Relaxed structures: amorphous SiO2/HfO2 with an oxide layer of 75% Lu and 25% Nd

Each slab has the added oxide between SiO2 below and HfO2 above. Learned potentials melted, quenched and relaxed it. DFT then relaxed only its middle, for up to 12 steps.

A slab (Hf24Lu6Nd2O108Si24), relaxed in r2SCAN:
164
Lattice="10.5 0 0 0 10.5 0 0 0 29" pbc="T T F"
O 4.413 2.258 5.267
O 3.94 5.146 5.317
O 2.058 3.404 5.456
O 4.41 7.723 5.572
O 2.868 0.084 5.728
O 1.858 6.798 5.727
O 5.436 10.142 5.659
Si 3.628 3.621 5.801
O 9.622 7.086 5.776
O 7.02 7.79 5.933
Si 4.308 0.776 6.016
O 0.536 1.276 5.965
Si 3.434 6.524 6.053
O 0.703 9.109 6.146
Si 5.616 8.594 6.223
O 10.113 3.799 6.297
Si 0.883 2.815 6.385
O 7.891 5.193 6.406
Si 0.564 7.515 6.403
Si 8.194 6.815 6.527
Si 1.424 10.497 6.465
O 8.135 2.381 7.118
Si 8.693 3.921 7.07
O 3.928 3.719 7.39
O 4.317 1.161 7.608
O 3.536 6.479 7.663
O 5.439 8.671 7.839
O 1.507 2.741 7.902
O 0.491 7.145 8
O 1.609 0.13 8.086
O 6.822 0.281 8.136
O 8.406 7.182 8.107
Si 4.563 2.6 8.345
Si 7.302 1.797 8.402
O 6.127 2.892 8.443
O 8.848 4.271 8.631
O 3.019 8.817 8.727
Si 1.221 1.483 8.889
Si 9.74 7.282 9.046
Si 6.03 9.64 8.99
Si 3.228 7.254 9.051
O 10.299 1.31 9.514
Si 3.12 10.136 9.76
O 4.737 10.305 9.811
O 2.438 1.149 9.939
O 7.949 1.853 9.904
O 4.129 2.936 9.852
O 10.296 8.583 9.887
O 4.464 6.823 9.98
O 1.91 6.959 10.1
O 6.844 8.822 10.083
Si 8.824 4.679 10.207
O 9.712 6.084 10.18
Si 9.381 1.992 10.643
O 9.915 3.555 10.81
Si 1.127 8.31 10.813
O 7.496 4.61 11.021
O 2.281 9.438 11.003
Si 4.135 3.325 11.427
Si 4.664 6.395 11.528
O 4.939 4.793 11.66
Si 6.752 8.548 11.726
O 2.611 3.665 11.795
Lu 1.489 5.365 11.798
O 9.489 1.313 12.089
O 5.979 7.112 12.071
O 8.266 8.309 12.118
O 0.693 7.961 12.306
O 5.144 2.454 12.363
O 3.307 6.655 12.359
O 5.929 9.693 12.458
Lu 6.625 4.036 13.024
O 8.8 4.319 13.338
Lu 9.424 8.955 13.618
Hf 9.388 2.389 13.81
O 1.181 5.825 13.758
Lu 2.255 7.733 13.94
Nd 5.425 0.65 14.057
O 7.45 2.307 14.365
O 3.285 1.818 14.65
O 0.334 3.344 14.681
Hf 10 5.222 14.716
O 9.457 7.235 14.813
O 7.848 10.001 14.844
O 0.815 9.088 14.927
O 3.577 9.388 14.928
O 9.993 0.883 15.123
O 5.595 3.895 15.117
Lu 1.756 0.706 15.584
Si 8.745 0.185 15.993
Hf 4.034 2.948 16.134
O 8.498 4.568 16.061
O 2.647 7.272 16.108
O 5.272 1.313 16.352
Hf 7.091 3.159 16.413
Si 3.377 8.728 16.418
O 0.386 5.822 16.532
Hf 10.461 7.947 16.486
O 8.08 1.369 16.9
O 9.446 9.632 17.008
O 2.357 2.103 17.174
O 3.604 4.741 17.216
O 2.381 9.805 17.216
O 4.724 8.547 17.288
O 8.829 7.097 17.511
O 5.557 3.247 17.811
Hf 2.063 5.849 17.814
Hf 9.414 5.144 18.001
O 1.201 7.696 18.191
O 8.143 3.654 18.353
Nd 4.865 0.373 18.512
O 0.783 4.31 18.463
Lu 8.439 1.748 19.09
Hf 1.631 2.48 19.09
Hf 4.701 4.482 19.132
Hf 5.067 7.691 19.188
O 6.721 8.751 19.19
Hf 8.643 8.046 19.294
Hf 1.626 9.408 19.333
O 3.434 6.177 19.374
O 10.473 1.318 19.452
O 6.176 5.961 19.504
O 2.77 0.78 19.577
O 3.496 8.872 19.587
O 6.628 0.96 19.666
O 3.166 3.521 19.737
O 9.694 6.212 19.671
O 10.11 9.211 19.669
O 1.374 2.27 21.27
O 4.875 2.268 21.268
O 8.376 2.268 21.268
O 1.374 7.521 21.278
O 4.874 7.519 21.273
O 8.379 7.517 21.276
O 1.377 4.995 21.47
O 4.875 4.994 21.469
O 8.378 4.992 21.468
O 1.377 10.243 21.467
O 4.877 10.242 21.465
O 8.381 10.241 21.468
Hf 3.127 0.857 21.753
Hf 6.629 0.856 21.752
Hf 10.128 0.857 21.755
Hf 3.126 6.109 21.761
Hf 6.628 6.106 21.759
Hf 10.127 6.109 21.762
Hf 1.376 3.521 22.856
Hf 4.876 3.519 22.854
Hf 8.377 3.519 22.854
Hf 1.377 8.773 22.86
Hf 4.877 8.772 22.857
Hf 8.379 8.771 22.859
O 3.129 2.226 23.224
O 6.627 2.227 23.222
O 10.124 2.225 23.227
O 3.132 7.477 23.233
O 6.624 7.478 23.227
O 10.125 7.476 23.236
O 3.125 4.667 23.284
O 6.627 4.667 23.282
O 10.127 4.666 23.284
O 3.126 9.919 23.28
O 6.629 9.919 23.279
O 10.129 9.918 23.283

A slab (Hf24Lu6Nd2O108Si24), relaxed in r2SCAN:
164
Lattice="10.5 0 0 0 10.5 0 0 0 29" pbc="T T F"
O 3.448 8.718 5.038
O 0.634 7.739 5.193
O 6.03 9.548 5.168
O 8.596 8.468 5.526
O 4.009 0.845 5.634
Si 4.506 9.771 5.749
O 7.993 0.663 5.799
Si 2.166 7.961 5.764
O 9.42 3.087 5.918
Si 7.485 9.611 5.941
O 9.349 5.873 6.009
O 2.666 6.396 5.99
O 3.148 3.468 6.102
Si 9.773 7.464 6.082
O 10.472 0.589 6.184
Si 9.185 1.55 6.477
Si 3.411 1.947 6.697
Si 9.834 4.478 6.723
Si 2.521 4.906 6.698
O 0.948 4.583 6.872
O 1.863 9.152 6.878
Si 1.078 0.036 7.239
O 4.611 9.432 7.347
O 2.069 1.305 7.355
O 7.209 9.273 7.503
O 10.144 7.732 7.659
O 4.399 2.02 7.994
O 8.902 1.745 8.078
O 3.348 5.159 8.055
O 9.188 4.302 8.212
Si 5.838 8.989 8.301
O 0.243 10.16 8.579
O 5.655 7.423 8.69
Si 3.774 3.465 8.848
Si 10.319 8.645 9.024
Si 8.976 2.988 9.127
O 2.342 3.085 9.497
O 5.503 9.793 9.674
O 6.396 5.286 9.792
O 9.018 9.104 9.87
O 7.595 3.008 9.998
O 0.743 7.779 10.049
O 10.269 2.994 10.103
O 4.835 3.43 10.053
Si 6.248 6.821 10.082
Si 1.203 3.65 10.515
Si 6.321 3.866 10.509
O 1.424 5.257 10.509
O 7.685 7.21 10.721
Si 0.856 6.62 11.233
O 5.232 7.552 11.156
Si 8.322 8.621 11.223
Si 5.557 9.153 11.151
O 7.045 9.549 11.624
O 9.987 6.173 11.932
O 1.434 3.17 12.055
O 6.27 4.075 12.116
O 4.626 9.764 12.312
O 1.815 7.214 12.442
O 1.723 0.513 12.475
O 5.818 1.635 12.593
O 9.177 8.765 12.57
Si 1.17 1.876 13.059
Lu 2.426 9.183 13.245
Si 5.347 0.313 13.415
Si 6.12 3.035 13.359
O 10.097 1.724 13.552
Nd 9.671 6.966 13.972
Lu 9.064 10.322 14.169
O 4.002 0.495 14.254
O 7.402 3.188 14.331
O 6.641 10.427 14.289
O 1.954 2.487 14.386
O 4.88 3.303 14.412
Nd 2.897 4.819 14.387
O 0.522 9.375 14.475
O 7.579 6.187 14.84
Lu 9.345 2.992 15.228
O 0.197 4.94 15.163
O 3.015 8.423 15.175
O 4.631 5.837 15.328
O 8.321 8.653 15.509
Hf 3.44 1.823 15.669
Si 7.338 7.386 15.896
O 5.871 8.092 15.91
Lu 6.296 4.534 15.994
O 8.796 1.006 16.075
O 2.255 6.094 16.148
O 0.087 7.372 16.346
Hf 1.401 9.152 16.303
Si 0.693 5.865 16.423
Lu 6.605 10.14 16.458
O 2.284 0.511 16.628
O 3.195 3.593 16.593
O 8.334 4.085 16.712
Hf 4.045 7.282 16.696
O 4.878 0.916 16.822
O 7.732 6.813 17.374
O 2.79 8.698 17.737
O 0.022 9.653 17.69
O 5.614 3.291 17.787
O 5.32 5.923 17.837
O 0.079 2.491 17.907
O 0.193 5.353 17.884
Hf 9.444 0.757 18.122
O 5.32 9.173 18.061
Hf 3.708 10.441 18.176
Hf 3.881 4.436 18.329
Lu 9.304 7.976 18.313
O 7.9 9.881 18.321
Hf 9.128 3.931 18.5
O 2.915 6.234 18.564
O 8.072 2.145 18.811
O 2.731 1.12 19.386
Hf 6.311 2.667 19.551
O 2.388 3.958 19.561
O 7.593 4.505 19.615
Hf 6.441 6.177 19.577
Hf 1.234 2.297 19.696
Hf 1.291 5.82 19.672
Hf 6.447 9.288 19.704
O 7.733 7.697 19.822
O 5.489 0.737 19.871
O 0.065 7.375 19.896
O 10.266 0.886 20.02
O 10.421 4.188 20.121
O 5.066 4.295 20.091
O 5.188 7.705 20.161
O 1.11 2.474 21.749
O 1.113 5.962 21.744
O 6.362 5.966 21.747
O 1.112 9.465 21.748
O 6.363 9.46 21.75
O 6.36 2.464 21.75
O 3.835 2.464 21.943
O 9.083 2.469 21.941
O 3.837 5.963 21.94
O 9.086 5.966 21.937
O 3.836 9.463 21.941
O 9.088 9.469 21.943
Hf 4.951 0.713 22.234
Hf 10.2 0.719 22.233
Hf 4.952 4.215 22.233
Hf 10.203 4.218 22.231
Hf 4.955 7.713 22.233
Hf 10.203 7.715 22.228
Hf 2.366 2.465 23.332
Hf 7.617 2.466 23.333
Hf 2.367 5.963 23.329
Hf 7.62 5.964 23.331
Hf 2.368 9.462 23.331
Hf 7.618 9.464 23.332
O 1.074 0.721 23.703
O 6.323 0.714 23.703
O 1.075 4.221 23.706
O 6.326 4.218 23.703
O 1.076 7.714 23.7
O 6.327 7.715 23.707
O 3.514 0.712 23.756
O 8.764 0.717 23.758
O 3.517 4.214 23.757
O 8.767 4.216 23.756
O 3.516 7.713 23.757
O 8.768 7.714 23.753

A slab (Hf24Lu6Nd2O108Si24), relaxed in r2SCAN:
164
Lattice="10.5 0 0 0 10.5 0 0 0 29" pbc="T T F"
O 6.463 9.793 5.124
O 0.962 0.732 5.177
O 8.982 10.395 5.185
O 3.79 0.089 5.405
O 9.45 2.54 5.426
O 8.366 7.775 5.362
O 7.145 3.904 5.505
O 9.337 5.275 5.735
Si 7.912 9.303 5.703
Si 9.97 1.032 5.785
O 4.889 5.607 5.808
O 4.597 8.189 5.852
Si 2.286 0.317 6.041
O 4.737 3.018 6.048
Si 5.062 9.721 5.962
Si 8.681 3.822 6.072
Si 5.747 4.28 6.239
Si 9.066 6.73 6.416
Si 4.341 6.861 6.713
O 0.046 7.358 6.747
O 1.889 9.407 6.753
O 2.49 1.681 6.915
O 2.732 6.909 7.058
Si 3.699 2.698 7.237
Si 1.471 7.931 7.31
O 7.829 9.237 7.336
O 9.979 0.842 7.401
O 5.452 10.163 7.501
O 8.748 3.639 7.692
O 8.011 6.479 7.676
O 3.157 4.156 7.778
O 6.177 4.528 7.79
O 5.326 6.929 8.022
O 0.675 4.201 8.416
Si 6.609 5.971 8.397
Si 6.807 9.943 8.391
O 4.516 2.015 8.456
O 7.703 0.759 8.798
Si 9.324 0.815 8.883
O 1.132 8.039 8.942
Si 9.708 3.721 9
Si 2.157 4.093 9.046
O 9.747 2.208 9.613
O 9.902 9.99 9.669
O 2.448 2.621 9.819
O 6.359 9.314 9.776
Si 3.992 1.841 9.961
O 6.938 6.057 9.961
Si 10.487 8.522 10.043
O 9.195 4.779 10.134
O 2.496 5.198 10.162
O 4.006 0.249 10.294
O 9.299 7.417 10.263
O 4.176 8.156 10.455
Si 8.405 6.104 10.668
Si 5.011 9.485 10.707
O 4.613 2.696 11.132
Lu 2.633 7.166 11.245
O 0.867 8.539 11.424
Lu 2.945 3.788 11.837
O 0.84 3.431 12.097
O 5.558 9.737 12.21
O 8.027 6.136 12.263
O 2.85 5.683 12.761
O 3.261 8.356 13.11
O 10.455 0.997 13.277
Si 0.6 2.495 13.322
Nd 1.557 9.773 13.273
O 5.497 6.518 13.486
Si 7.143 6.421 13.611
O 2.255 1.992 13.692
O 4.37 3.666 13.813
Lu 5.188 8.731 13.891
O 7.435 7.922 14.213
Hf 3.783 5.619 14.469
Si 3.351 2.756 14.674
O 10.394 3.062 14.67
O 7.547 5.37 14.78
O 0.149 9.254 15.227
Lu 9.847 0.976 15.412
O 2.43 6.69 15.439
O 2.635 3.96 15.475
O 2.715 9.715 15.47
O 4.017 1.606 15.566
O 8.079 10.334 15.736
Lu 8.774 8.281 15.816
O 6.816 2.628 15.869
O 5.224 10.001 16.099
O 5.054 5.893 16.187
Si 3.728 0.165 16.302
Hf 6.614 4.543 16.328
Hf 1.613 8.143 16.386
O 10.391 6.691 16.519
Nd 0.64 4.159 16.596
Hf 6.691 0.907 16.7
O 0.184 1.868 17.09
O 3.095 0.492 17.724
O 7.956 4.799 17.707
O 3.144 7.9 17.898
O 5.177 4.18 18.004
O 2.476 4.995 18.037
O 8.376 8.025 17.96
O 8.15 1.142 18.086
Hf 4.237 6.175 18.184
O 0.689 8.509 18.169
O 5.529 1.523 18.39
Hf 10.034 6.883 18.52
O 10.324 4.791 18.822
O 5.957 6.808 19.035
Lu 10.266 1.223 19.092
Si 5.297 2.994 19.065
Hf 2.834 1.073 19.62
O 1.453 2.649 19.597
Hf 8.3 4.434 19.623
O 6.283 9.755 19.564
Hf 7.265 8.088 19.657
Hf 2.196 8.444 19.683
O 1.272 10.33 19.748
Hf 7.256 0.9 19.84
Hf 1.749 4.766 19.823
O 6.673 3.119 19.904
O 0.99 6.729 19.976
O 4.03 2.853 20.081
O 3.519 6.22 20.118
O 8.703 6.43 20.122
O 9.154 2.741 20.203
O 3.687 9.81 20.236
O 8.874 10.115 20.172
O 2.535 1.145 21.819
O 7.788 1.15 21.805
O 2.536 4.634 21.826
O 7.788 4.646 21.805
O 2.538 8.132 21.819
O 7.79 8.144 21.803
O 5.058 1.146 22.003
O 10.313 1.146 22.015
O 5.06 4.644 22.009
O 10.313 4.644 22.018
O 5.062 8.143 21.999
O 10.316 8.147 22.01
Hf 3.941 2.894 22.305
Hf 9.197 2.897 22.297
Hf 3.943 6.392 22.304
Hf 9.199 6.396 22.293
Hf 3.945 9.893 22.296
Hf 9.2 9.896 22.294
Hf 1.28 1.142 23.406
Hf 6.529 1.147 23.388
Hf 1.278 4.641 23.41
Hf 6.532 4.647 23.39
Hf 1.28 8.142 23.404
Hf 6.531 8.146 23.385
O 0.128 2.894 23.834
O 2.572 2.887 23.783
O 5.38 2.896 23.824
O 7.819 2.9 23.762
O 0.128 6.397 23.83
O 2.571 6.391 23.778
O 5.381 6.399 23.824
O 7.82 6.4 23.757
O 0.129 9.894 23.831
O 2.572 9.888 23.767
O 5.38 9.896 23.818
O 7.819 9.897 23.755

A slab (Hf24Lu6Nd2O108Si24), relaxed in r2SCAN:
164
Lattice="10.5 0 0 0 10.5 0 0 0 29" pbc="T T F"
O 3.967 4.629 5.153
O 3.258 1.998 5.388
O 1.226 3.705 5.444
O 4.621 7.228 5.486
Si 2.859 3.557 5.748
O 6.643 5.344 5.816
Si 5.016 5.669 5.9
O 9.648 1.973 6.216
O 9.304 4.615 6.196
O 6.356 9.007 6.15
O 3.869 9.921 6.205
O 8.404 7.239 6.254
Si 10.417 3.417 6.427
Si 4.815 8.59 6.42
O 8.76 9.915 6.377
Si 3.644 0.997 6.635
Si 8.084 5.656 6.581
Si 7.81 8.662 6.782
Si 8.967 0.831 7.165
O 5.014 1.647 7.223
O 2.965 3.715 7.359
O 4.716 5.544 7.478
O 7.546 1.38 7.723
O 2.458 1.23 7.777
O 0.539 3.223 7.945
O 4.599 8.04 7.949
O 2.336 6.853 8.133
O 8.011 5.58 8.209
Si 2.073 2.758 8.311
Si 6.07 1.26 8.37
Si 3.93 6.607 8.375
O 7.625 8.585 8.415
O 9.85 0.458 8.459
O 5.637 10.237 8.739
O 10.43 6.488 8.933
O 0.984 8.976 9.025
Si 1.23 7.393 9.177
Si 9.08 5.753 9.43
O 5.722 2.234 9.56
Si 6.689 9.298 9.568
Si 0.269 10.293 9.616
O 2.469 3.164 9.801
O 4.038 6.089 9.892
O 9.46 4.302 10.07
O 1.447 0.695 10.283
O 7.484 10.388 10.486
O 5.998 8.248 10.587
O 8.511 6.62 10.678
O 1.797 7.251 10.7
O 7.038 3.869 10.924
O 9.863 10.008 10.965
Si 5.892 2.749 11.06
Si 3.078 6.386 11.181
Si 2.939 3.524 11.287
Si 8.593 3.649 11.275
O 8.986 2.074 11.357
Si 8.581 0.483 11.54
O 4.516 3.455 11.513
Si 2.179 0.724 11.738
O 3.67 0.201 11.775
O 2.485 4.992 11.755
O 6.341 1.639 12.103
Si 5.622 7.649 12.055
O 2.214 2.374 12.203
O 4.078 7.16 12.153
Si 8.246 6.297 12.256
O 6.613 6.407 12.447
O 8.688 4.706 12.572
O 1.308 0.228 13.015
O 8.565 0.062 13.079
Lu 5.189 0.361 13.218
O 8.968 7.33 13.217
O 5.703 8.762 13.223
Lu 10.328 8.984 13.216
O 1.361 7.629 13.749
Hf 1.833 1.94 14.376
O 4.066 1.727 14.524
O 10.404 2.406 14.506
O 6.996 2.514 14.898
O 3.73 6.605 14.897
Si 2.328 7.465 14.984
O 2.095 3.769 15.102
Lu 7.276 4.639 15.159
O 9.609 9.164 15.214
Lu 5.261 8.144 15.291
Nd 8.858 0.951 15.375
O 9.202 5.512 15.402
O 3.005 8.935 15.358
O 6.972 6.926 15.478
O 5.854 10.38 15.508
Hf 5.421 1.91 15.95
Lu 0.123 4.081 15.933
Hf 8.815 7.442 15.899
O 1.791 0.856 15.995
O 5.375 4.71 16.025
Lu 3.237 5.017 16.338
O 1.64 6.694 16.28
Hf 2.693 10.015 17.011
O 7.378 1.166 17.227
O 10.075 2.456 17.201
O 7.519 3.864 17.428
O 4.703 8.576 17.426
O 7.731 8.743 17.41
O 4.391 0.609 17.526
O 4.453 3.058 17.527
O 1.015 9.112 17.674
O 1.217 4.512 17.806
O 9.318 6.729 17.82
Hf 6.213 10.078 17.884
Hf 5.811 4.641 18.062
O 3.881 5.847 18.289
Nd 1.036 6.794 18.579
O 2.123 0.883 18.819
Hf 0.734 2.803 18.825
Hf 7.938 2.288 18.897
O 6.409 6.345 18.914
Hf 4.534 7.499 19.127
Hf 8.004 7.603 19.057
O 9.644 0.932 19.18
Hf 4.183 1.912 19.167
Hf 0.555 10.155 19.295
O 6.151 0.942 19.352
O 6.103 3.393 19.612
O 9.556 3.511 19.646
O 2.742 8.442 19.564
O 6.217 8.761 19.594
O 2.705 3.235 19.665
O 9.753 8.583 19.682
O 0.914 2.09 21.258
O 4.418 2.09 21.263
O 7.915 2.092 21.261
O 0.916 7.34 21.258
O 4.418 7.341 21.261
O 7.911 7.341 21.263
O 0.918 4.615 21.453
O 4.419 4.617 21.454
O 7.913 4.618 21.455
O 0.916 9.867 21.453
O 4.419 9.867 21.454
O 7.914 9.869 21.453
Hf 2.668 3.502 21.741
Hf 6.166 3.5 21.745
Hf 9.665 3.502 21.743
Hf 2.666 8.753 21.74
Hf 6.167 8.75 21.744
Hf 9.665 8.753 21.742
Hf 0.917 0.84 22.843
Hf 4.419 0.837 22.845
Hf 7.917 0.838 22.845
Hf 0.918 6.087 22.842
Hf 4.418 6.087 22.845
Hf 7.915 6.086 22.847
O 2.663 2.133 23.215
O 6.17 2.131 23.221
O 9.668 2.132 23.218
O 2.664 7.381 23.212
O 6.166 7.38 23.219
O 9.668 7.378 23.212
O 2.67 4.939 23.268
O 6.165 4.937 23.276
O 9.666 4.938 23.269
O 2.669 10.191 23.266
O 6.167 10.188 23.272
O 9.665 10.189 23.268

A slab (Hf24Lu6Nd2O108Si24), relaxed in r2SCAN:
164
Lattice="10.5 0 0 0 10.5 0 0 0 30" pbc="T T F"
O 2.502 4.258 5.461
O 5.231 5.897 5.683
O 10.445 3.09 5.88
Si 3.899 4.96 6.111
O 7.493 2.953 6.305
O 7.966 6.501 6.34
O 4.702 3.563 6.438
Si 1.437 3.488 6.474
Si 9.06 3.06 6.82
Si 6.396 6.218 6.827
O 0.376 6.528 6.853
O 2.119 2.193 7.138
O 3.147 6.063 7.083
Si 6.14 3.351 7.187
Si 9.309 6.097 7.223
O 9.16 4.525 7.464
O 5.918 7.503 7.683
O 1.319 4.409 7.834
O 6.425 4.864 7.764
Si 1.668 5.991 7.774
O 9.197 1.808 7.853
O 5.834 2.175 8.257
O 5.696 10.062 8.422
O 3.481 0.656 8.503
Si 2.323 1.757 8.691
O 9.209 6.753 8.671
Si 6.169 8.598 8.842
Si 5.029 0.92 8.922
O 7.749 8.847 9.034
O 0.892 1.212 9.212
Si 9.854 1.72 9.336
O 1.892 6.64 9.253
Si 8.848 7.907 9.69
O 2.995 2.806 9.761
O 10.118 3.257 9.881
O 5.512 8.402 10.308
O 10.153 8.655 10.309
O 8.919 1.04 10.455
O 4.983 1.182 10.549
Si 1.907 6.186 10.812
O 8.134 7.143 10.928
Si 3.711 2.114 11.057
O 0.684 5.197 11.245
O 3.339 5.541 11.187
Si 10.129 3.961 11.319
O 8.536 4.398 11.502
O 1.732 7.578 11.627
O 2.61 1.194 11.735
Si 0.432 8.527 11.74
O 5.942 5.1 11.792
O 4.225 3.216 12.074
Si 4.388 4.815 12.164
Lu 5.3 9.218 12.242
O 0.807 9.965 12.341
Nd 8.23 1.61 12.513
Si 7.363 4.832 12.526
Si 8.348 7.529 12.451
O 10.335 2.93 12.57
O 9.9 7.808 12.783
Si 2.118 0.244 12.942
O 7.476 8.755 13.021
O 6.075 0.801 13.14
O 4.867 7.388 13.093
O 7.794 6.232 13.296
O 3.311 9.7 13.27
O 7.214 3.636 13.597
O 4.011 5.077 13.749
O 1.745 1.04 14.281
Si 4.339 6.571 14.321
Si 5.724 0.536 14.693
O 9.246 1.189 14.707
Lu 0.395 2.671 14.709
O 5.593 9.423 14.769
O 10.41 4.737 14.907
Lu 7.186 7.878 15.076
O 4.311 1.032 15.356
O 5.603 6.331 15.392
O 3.281 7.241 15.363
Lu 3.357 9.455 15.503
O 6.866 1.23 15.654
Nd 6.504 4.149 15.797
Si 8.382 0.619 15.96
O 8.423 6.369 15.954
Si 9.517 5.203 16.133
O 8.232 9.459 16.161
O 1.695 3.051 16.545
O 8.586 3.858 16.581
Hf 3.324 1.894 16.924
O 4.651 3.388 16.853
O 4.789 8.947 17.128
O 2.031 10.205 17.102
Lu 4.468 6.886 17.242
O 8.889 0.907 17.442
O 10.404 5.351 17.532
O 6.076 5.542 18.034
Hf 1.444 4.258 18.256
O 3.209 5.476 18.326
Hf 8.551 9.466 18.322
O 4.169 0.778 18.428
O 10.21 8.056 18.474
O 6.856 8.1 18.577
Lu 8.595 3.825 18.732
O 0.019 2.94 18.841
O 3.046 2.961 18.788
O 6.627 2.976 18.757
O 3.127 8.104 18.83
Hf 1.379 9.315 18.778
Hf 4.887 4.112 18.877
Hf 5.203 9.512 19.043
O 7.015 0.033 19.143
O 9.992 10.319 19.446
O 8.475 5.599 19.915
O 1.791 0.302 20.029
O 1.25 5.562 19.979
Hf 6.72 6.78 20.095
Hf 3.017 6.637 20.211
Hf 10.1 6.883 20.17
Hf 3.336 1.531 20.27
Hf 0.004 1.569 20.283
Hf 6.593 1.619 20.266
O 4.886 5.632 20.312
O 8.534 2.425 20.596
O 5.122 8.136 20.613
O 4.981 0.333 20.685
O 4.96 2.92 20.673
O 1.379 8.049 20.677
O 8.462 8.059 20.692
O 1.595 2.707 20.838
O 3.242 1.635 22.349
O 6.744 1.637 22.348
O 10.245 1.635 22.348
O 3.243 6.886 22.352
O 6.747 6.886 22.351
O 10.245 6.886 22.35
O 3.249 4.162 22.545
O 6.749 4.164 22.542
O 10.25 4.162 22.545
O 3.248 9.411 22.545
O 6.748 9.412 22.542
O 10.248 9.411 22.544
Hf 1.498 3.047 22.834
Hf 4.999 3.048 22.832
Hf 8.499 3.049 22.832
Hf 1.498 8.297 22.836
Hf 4.998 8.299 22.834
Hf 8.498 8.299 22.835
Hf 3.249 0.384 23.933
Hf 6.749 0.385 23.931
Hf 10.248 0.384 23.933
Hf 3.25 5.632 23.935
Hf 6.75 5.633 23.934
Hf 10.25 5.633 23.935
O 1.495 1.677 24.308
O 4.996 1.678 24.304
O 8.496 1.678 24.304
O 1.495 6.927 24.31
O 4.996 6.928 24.306
O 8.498 6.928 24.308
O 1.501 4.485 24.36
O 5.001 4.487 24.358
O 8.5 4.487 24.358
O 1.499 9.736 24.359
O 5 9.737 24.358
O 8.498 9.736 24.358

A slab (Hf24Lu6Nd2O108Si24), relaxed in r2SCAN:
164
Lattice="10.5 0 0 0 10.5 0 0 0 29" pbc="T T F"
O 4.016 4.548 5.272
O 9.2 5.596 5.344
O 1.372 5.433 5.391
O 5.059 8.904 5.353
O 6.581 5.103 5.478
O 3.246 7.139 5.451
O 7.426 7.683 5.517
O 5.934 2.507 5.636
O 7.062 10.428 5.59
O 8.515 2.015 5.739
O 2.529 9.743 5.73
O 0.161 3.307 5.912
Si 5.436 4.038 5.943
Si 2.9 5.617 5.859
Si 7.759 6.128 5.926
O 0.315 0.647 6.042
Si 3.629 8.592 6.023
Si 6.535 8.962 6.019
Si 0.003 4.905 6.065
Si 7.073 1.446 6.169
Si 9.963 1.967 6.441
Si 1.467 10.311 6.815
O 2.956 5.472 7.484
O 7.894 6.068 7.537
O 0.84 8.974 7.533
O 5.168 4.098 7.558
O 10.377 5.223 7.664
O 3.792 8.636 7.659
O 6.391 8.9 7.658
O 7.075 1.338 7.788
O 2.117 0.875 7.888
O 5.305 6.587 8.018
O 9.82 1.981 8.062
Si 4.356 5.309 8.283
O 4.625 1.343 8.367
Si 5.158 8.145 8.4
Si 9.157 5.873 8.517
Si 8.504 1.169 8.656
Si 10.243 8.898 8.826
O 9.054 10.098 8.789
Si 3.376 0.712 8.87
O 9.594 7.399 8.956
O 8.671 4.749 9.564
O 4.091 5.03 9.842
O 4.987 8.46 9.964
O 8.244 1.994 10.057
O 0.555 9.161 10.187
Si 7.847 3.587 10.342
O 6.254 3.651 10.255
O 3.321 10.481 10.298
Si 5.08 4.501 11.037
Si 3.99 9.165 11.036
O 2.683 8.404 11.544
Si 1.124 8.909 11.695
O 5.784 5.702 11.803
O 8.302 3.967 11.854
O 4.263 3.483 12.01
O 4.99 9.365 12.317
O 0.951 10.375 12.426
O 1.956 2.271 12.477
O 0.403 7.798 12.546
Nd 7.549 10.164 12.673
O 8.027 7.92 12.823
O 9.91 2.057 12.87
Si 0.841 1.323 13.151
Si 3.24 2.994 13.185
Si 8.681 3.071 13.154
Lu 7.184 6.063 13.269
O 7.437 2.087 13.449
Si 4.991 9.077 13.982
O 3.919 1.851 14.129
O 2.733 4.224 14.092
O 8.873 4.334 14.172
Lu 9.744 8.001 14.222
O 5.502 7.496 14.269
O 9.03 9.993 14.261
O 6.13 10.114 14.422
O 5.664 4.957 14.688
O 3.576 9.266 14.656
O 0.972 1.163 14.782
Nd 5.98 2.472 15.185
Si 5.117 6.294 15.356
O 8.177 6.762 15.414
Lu 2.823 0.369 15.661
Lu 1.995 5.117 15.747
O 0.377 6.533 15.701
O 3.591 6.572 15.858
O 0.551 9.189 15.911
Lu 9.629 0.373 15.964
Hf 9.148 5.049 16.086
O 0.335 3.738 16.194
O 7.748 1.425 16.436
O 7.526 4.021 16.508
O 4.355 1.517 16.676
O 5.723 6.575 16.866
Hf 0.476 7.864 17.326
Lu 7.488 7.672 17.431
O 2.74 9.286 17.558
O 9.091 9.271 17.61
Hf 4.032 7.622 17.738
O 2.479 4.034 17.767
O 9.383 6.603 17.765
O 5.676 8.955 17.827
O 2.087 6.768 17.921
Hf 7.786 2.643 17.995
Hf 0.63 2.912 18.017
O 5.736 3.335 18.138
O 1.993 1.362 18.163
O 9.376 4.058 18.15
O 9.731 1.432 18.265
Hf 3.877 2.478 18.295
O 7.312 0.94 19.19
O 4.21 6.221 19.194
O 7.276 6.295 19.194
Hf 2.465 10.183 19.324
Hf 9.099 10.256 19.343
Hf 5.805 4.915 19.445
Hf 5.816 10.104 19.434
O 4.204 0.914 19.505
Hf 2.239 5.336 19.473
Hf 9.159 5.484 19.524
O 0.551 9.402 19.619
O 0.485 6.258 19.837
O 0.836 3.663 19.857
O 7.582 3.817 19.933
O 3.994 8.879 19.875
O 7.568 8.987 19.909
O 3.976 3.806 19.959
O 2.308 4.908 21.536
O 5.81 4.909 21.535
O 9.308 4.908 21.534
O 2.307 10.16 21.547
O 5.81 10.159 21.545
O 9.306 10.16 21.55
O 2.308 2.379 21.734
O 5.806 2.38 21.735
O 9.307 2.381 21.736
O 2.308 7.634 21.739
O 5.807 7.633 21.739
O 9.308 7.633 21.74
Hf 0.558 3.494 22.017
Hf 4.057 3.493 22.019
Hf 7.556 3.495 22.017
Hf 0.558 8.748 22.032
Hf 4.059 8.746 22.029
Hf 7.558 8.747 22.03
Hf 2.307 0.911 23.129
Hf 5.807 0.908 23.128
Hf 9.306 0.912 23.131
Hf 2.307 6.155 23.122
Hf 5.807 6.156 23.122
Hf 9.307 6.154 23.122
O 0.558 2.056 23.546
O 4.056 2.054 23.55
O 7.555 2.056 23.547
O 0.557 4.86 23.492
O 4.059 4.859 23.492
O 7.56 4.861 23.492
O 0.558 10.114 23.507
O 4.062 10.112 23.503
O 7.555 10.114 23.506
O 0.558 7.3 23.551
O 4.056 7.3 23.552
O 7.555 7.301 23.55
